Relaxed structures from a DFT study of atomic F adsorbed on W(110)

They can include metastable forms and reference structures, such as a clean host or a free molecule. Learned potentials proposed many of the starting structures, and made any amorphous part.

A slab (FW64), relaxed in rev-vdW-DF2 with the first 32 atoms held:
65
Lattice="10.9878 0 0 -3.6626 10.3594 0 0 0 22.5" pbc="T T F"
W 0 0 6
W 2.747 0 6
W 5.494 0 6
W 8.241 0 6
W -0.916 2.59 6
W 1.831 2.59 6
W 4.578 2.59 6
W 7.325 2.59 6
W -1.831 5.18 6
W 0.916 5.18 6
W 3.663 5.18 6
W 6.41 5.18 6
W -2.747 7.769 6
W 0 7.769 6
W 2.747 7.769 6
W 5.494 7.769 6
W 0.916 1.295 8.243
W 3.663 1.295 8.243
W 6.41 1.295 8.243
W 9.156 1.295 8.243
W 0 3.885 8.243
W 2.747 3.885 8.243
W 5.494 3.885 8.243
W 8.241 3.885 8.243
W -0.916 6.475 8.243
W 1.831 6.475 8.243
W 4.578 6.475 8.243
W 7.325 6.475 8.243
W -1.831 9.064 8.243
W 0.916 9.064 8.243
W 3.663 9.064 8.243
W 6.41 9.064 8.243
W 0.001 -0.001 10.492
W 5.492 0.003 10.486
W 8.241 0.001 10.49
W -0.916 2.589 10.49
W 1.833 2.587 10.486
W 4.577 2.593 10.485
W 7.324 2.591 10.492
W 0.915 5.179 10.483
W 3.638 5.197 10.501
W 6.406 5.18 10.485
W 9.153 5.18 10.486
W -2.744 7.769 10.485
W 0.025 7.752 10.501
W 2.748 7.771 10.483
W 5.497 7.769 10.486
W -0.915 10.357 10.485
W -0.012 3.869 12.638
W 2.736 3.869 12.636
W -0.928 6.46 12.636
W 4.59 6.49 12.636
W 0.926 9.081 12.636
W 3.674 9.082 12.638
W 0.918 1.288 12.655
W 3.662 1.295 12.651
W 6.406 1.302 12.655
W 9.156 1.295 12.659
W 5.49 3.888 12.653
W 8.233 3.886 12.655
W 7.325 6.475 12.651
W -1.828 9.062 12.653
W 6.417 9.064 12.655
W 1.831 6.475 12.895
F 1.831 6.476 14.793

A slab (FW64), relaxed in rev-vdW-DF2 with the first 32 atoms held:
65
Lattice="10.9878 0 0 -3.6626 10.3594 0 0 0 22.5" pbc="T T F"
W 0 0 6
W 2.747 0 6
W 5.494 0 6
W 8.241 0 6
W -0.916 2.59 6
W 1.831 2.59 6
W 4.578 2.59 6
W 7.325 2.59 6
W -1.831 5.18 6
W 0.916 5.18 6
W 3.663 5.18 6
W 6.41 5.18 6
W -2.747 7.769 6
W 0 7.769 6
W 2.747 7.769 6
W 5.494 7.769 6
W 0.916 1.295 8.243
W 3.663 1.295 8.243
W 6.41 1.295 8.243
W 9.156 1.295 8.243
W 0 3.885 8.243
W 2.747 3.885 8.243
W 5.494 3.885 8.243
W 8.241 3.885 8.243
W -0.916 6.475 8.243
W 1.831 6.475 8.243
W 4.578 6.475 8.243
W 7.325 6.475 8.243
W -1.831 9.064 8.243
W 0.916 9.064 8.243
W 3.663 9.064 8.243
W 6.41 9.064 8.243
W 0.008 0 10.503
W 2.739 0 10.503
W 8.24 0.003 10.477
W -0.906 2.586 10.489
W 1.825 2.595 10.492
W 4.579 2.591 10.489
W 7.327 2.591 10.486
W -1.828 5.179 10.489
W 0.913 5.181 10.489
W 3.663 5.18 10.492
W 6.41 5.179 10.492
W -2.741 7.765 10.492
W -0.01 7.773 10.489
W 2.745 7.768 10.486
W 5.493 7.769 10.489
W 1.832 10.356 10.477
W 3.714 1.329 12.624
W 9.152 1.28 12.649
W 6.358 9.03 12.625
W 0.921 9.079 12.649
W 0.881 1.303 12.713
W 6.424 1.294 12.65
W 0.011 3.866 12.656
W 2.749 3.897 12.654
W 5.499 3.896 12.661
W 8.248 3.883 12.653
W -0.926 6.493 12.656
W 1.825 6.477 12.653
W 4.574 6.464 12.661
W 7.324 6.462 12.654
W -1.797 9.056 12.713
W 3.649 9.066 12.65
F 1.372 -0.001 14.342

A slab (FW64), relaxed in rev-vdW-DF2 with the first 32 atoms held:
65
Lattice="10.9878 0 0 -3.6626 10.3594 0 0 0 22.5" pbc="T T F"
W 0 0 6
W 2.747 0 6
W 5.494 0 6
W 8.241 0 6
W -0.916 2.59 6
W 1.831 2.59 6
W 4.578 2.59 6
W 7.325 2.59 6
W -1.831 5.18 6
W 0.916 5.18 6
W 3.663 5.18 6
W 6.41 5.18 6
W -2.747 7.769 6
W 0 7.769 6
W 2.747 7.769 6
W 5.494 7.769 6
W 0.916 1.295 8.243
W 3.663 1.295 8.243
W 6.41 1.295 8.243
W 9.156 1.295 8.243
W 0 3.885 8.243
W 2.747 3.885 8.243
W 5.494 3.885 8.243
W 8.241 3.885 8.243
W -0.916 6.475 8.243
W 1.831 6.475 8.243
W 4.578 6.475 8.243
W 7.325 6.475 8.243
W -1.831 9.064 8.243
W 0.916 9.064 8.243
W 3.663 9.064 8.243
W 6.41 9.064 8.243
W 0.002 0.003 10.485
W 2.746 0 10.488
W 5.494 0 10.492
W 8.24 0.002 10.49
W -0.915 2.595 10.497
W 1.832 2.589 10.48
W 4.578 2.591 10.488
W 7.319 2.593 10.49
W -1.832 5.18 10.506
W 0.911 5.178 10.497
W 3.661 5.177 10.485
W 6.409 5.179 10.486
W -2.746 7.771 10.486
W -0.005 7.774 10.49
W 2.744 7.769 10.49
W 5.493 7.77 10.485
W 9.148 1.278 12.645
W 1.845 6.489 12.645
W 0.902 1.304 12.653
W 3.657 1.299 12.65
W 6.406 1.294 12.657
W 0.054 3.847 12.673
W 2.734 3.895 12.653
W 5.505 3.891 12.654
W 8.195 3.889 12.676
W -0.935 6.517 12.676
W 4.574 6.474 12.656
W 7.28 6.507 12.652
W -1.833 9.052 12.654
W 0.916 9.069 12.657
W 3.656 9.07 12.66
W 6.409 9.069 12.656
F -1.152 4.698 14.194
